Relaxed crystal structures

LuRhO3 (R-3), relaxed in r2SCAN:
{"group": "R-3", "cell": {"a": 5.445, "c": 14.086}, "sites": [["Lu", "6c", 0, 0, 0.3628], ["Rh", "6c", 0, 0, 0.1582], ["O", "18f", 0.3064, 0.0139, 0.2451]]}

LuRhO3 (R3c), relaxed in r2SCAN:
{"group": "R3c", "cell": {"a": 5.412, "c": 13.977}, "sites": [["Lu", "6a", 0, 0, 0.29], ["Rh", "6a", 0, 0, 0.0009], ["O", "18b", 0.0552, 0.3562, 0.0735]]}

LuRhO3 (Pca21), relaxed in r2SCAN:
{"group": "Pca2_1", "cell": {"a": 5.437, "b": 7.851, "c": 5.429}, "sites": [["Rh", "4a", 0.5056, 0.1344, 0.03], ["Lu", "4a", 0.0112, 0.3471, 0.978], ["O", "4a", 0.1532, 0.0866, 0.8899], ["O", "4a", 0.79, 0.2315, 0.2505], ["O", "4a", 0.3882, 0.3933, 0.0891]]}

Lu2Mn3O7 (Pnnm), relaxed in r2SCAN:
{"group": "Pnnm", "cell": {"a": 27.792, "b": 6.035, "c": 3.456}, "sites": [["Lu", "4g", 0.1574, 0.3105, 0], ["Lu", "4g", 0.362, 0.3119, 0], ["Mn", "4g", 0.042, 0.6525, 0], ["Mn", "4g", 0.455, 0.6599, 0], ["Mn", "4g", 0.2494, -0.0223, 0], ["O", "4g", 0.0265, 0.3225, 0], ["O", "4g", 0.4537, 0.3167, 0], ["O", "4g", 0.1083, 0.6178, 0], ["O", "4g", 0.3832, 0.6659, 0], ["O", "4g", 0.1817, 0.9492, 0], ["O", "4g", 0.3159, 0.0126, 0], ["O", "4g", 0.2403, 0.302, 0]]}

Lu2Cu3O7 (Pnnm), relaxed in r2SCAN:
{"group": "Pnnm", "cell": {"a": 26.262, "b": 6.118, "c": 3.469}, "sites": [["Lu", "4g", 0.154, 0.3265, 0], ["Lu", "4g", 0.3631, 0.3309, 0], ["Cu", "4g", 0.039, 0.6545, 0], ["Cu", "4g", 0.461, 0.6644, 0], ["Cu", "4g", 0.2492, 0.9989, 0], ["O", "4g", 0.0306, 0.3355, 0], ["O", "4g", 0.4617, 0.3389, 0], ["O", "4g", 0.1074, 0.642, 0], ["O", "4g", 0.3889, 0.6778, 0], ["O", "4g", 0.1799, 0.973, 0], ["O", "4g", 0.3178, 0.023, 0], ["O", "4g", 0.2413, 0.3103, 0]]}

Lu6Rh8O21 (C2/c), relaxed in r2SCAN:
{"group": "C2/c", "cell": {"a": 52.792, "b": 5.196, "c": 5.679, "beta": 93.66}, "sites": [["Lu", "8f", 0.0527, 0.2714, 0.1429], ["Lu", "8f", 0.1237, 0.2238, 0.021], ["Lu", "8f", 0.1948, 0.2755, 0.2196], ["Rh", "8f", 0.014, 0.7486, 0.052], ["Rh", "8f", 0.0859, 0.7512, 0.0767], ["Rh", "8f", 0.1575, 0.7491, 0.1253], ["Rh", "8f", 0.2293, 0.7475, 0.1622], ["O", "4e", 0, 0.0588, 0.25], ["O", "8f", 0.0217, 0.4058, 0.8879], ["O", "8f", 0.0493, 0.8904, 0.9977], ["O", "8f", 0.0754, 0.4322, 0.8746], ["O", "8f", 0.0939, 0.0837, 0.2597], ["O", "8f", 0.1211, 0.6131, 0.1579], ["O", "8f", 0.1473, 0.0681, 0.3144], ["O", "8f", 0.1643, 0.4123, 0.9543], ["O", "8f", 0.1929, 0.8846, 0.0878], ["O", "8f", 0.2173, 0.4433, 0.9525], ["O", "8f", 0.2356, 0.0963, 0.3359]]}

Lu6Rh8O21 (C2/c), relaxed in r2SCAN:
{"group": "C2/c", "cell": {"a": 55.266, "b": 5.352, "c": 5.63, "beta": 99.92}, "sites": [["Lu", "8f", 0.0568, 0.7553, 0.5194], ["Lu", "8f", 0.1282, 0.2504, 0.1006], ["Lu", "8f", 0.1998, 0.7506, 0.6804], ["Rh", "8f", 0.0136, 0.7452, 0.064], ["Rh", "8f", 0.0858, 0.2504, 0.633], ["Rh", "8f", 0.1578, 0.7506, 0.2146], ["Rh", "8f", 0.2294, 0.2576, 0.794], ["O", "4e", 0, 0.0465, 0.25], ["O", "8f", 0.0201, 0.4047, 0.9135], ["O", "8f", 0.0494, 0.1266, 0.6244], ["O", "8f", 0.0745, 0.546, 0.8247], ["O", "8f", 0.0928, 0.9225, 0.4667], ["O", "8f", 0.1215, 0.6277, 0.205], ["O", "8f", 0.1466, 0.0462, 0.406], ["O", "8f", 0.1641, 0.4204, 0.049], ["O", "8f", 0.1933, 0.1249, 0.7867], ["O", "8f", 0.2172, 0.5449, 0.9844], ["O", "8f", 0.2365, 0.9097, 0.6321]]}

Lu2Co3O7 (Pnnm), relaxed in r2SCAN:
{"group": "Pnnm", "cell": {"a": 27.678, "b": 5.885, "c": 3.409}, "sites": [["Lu", "4g", 0.1573, 0.3257, 0], ["Lu", "4g", 0.3627, 0.3226, 0], ["Co", "4g", 0.0414, 0.6539, 0], ["Co", "4g", 0.4562, 0.6683, 0], ["Co", "4g", 0.2477, 0.9878, 0], ["O", "4g", 0.0277, 0.33, 0], ["O", "4g", 0.4598, 0.3332, 0], ["O", "4g", 0.1077, 0.6323, 0], ["O", "4g", 0.3864, 0.678, 0], ["O", "4g", 0.1818, 0.9627, 0], ["O", "4g", 0.3153, 0.0233, 0], ["O", "4g", 0.241, 0.317, 0]]}

Lu2Fe3O7 (Pnnm), relaxed in r2SCAN:
{"group": "Pnnm", "cell": {"a": 28.202, "b": 5.972, "c": 3.422}, "sites": [["Lu", "4g", 0.1532, 0.3373, 0], ["Lu", "4g", 0.3603, 0.3354, 0], ["Fe", "4g", 0.0401, 0.6726, 0], ["Fe", "4g", 0.4585, 0.6807, 0], ["Fe", "4g", 0.2493, 1.0054, 0], ["O", "4g", 0.0334, 0.3391, 0], ["O", "4g", 0.4633, 0.3522, 0], ["O", "4g", 0.1084, 0.6545, 0], ["O", "4g", 0.3887, 0.6825, 0], ["O", "4g", 0.181, 0.9841, 0], ["O", "4g", 0.3178, 0.0252, 0], ["O", "4g", 0.2425, 0.3303, 0]]}
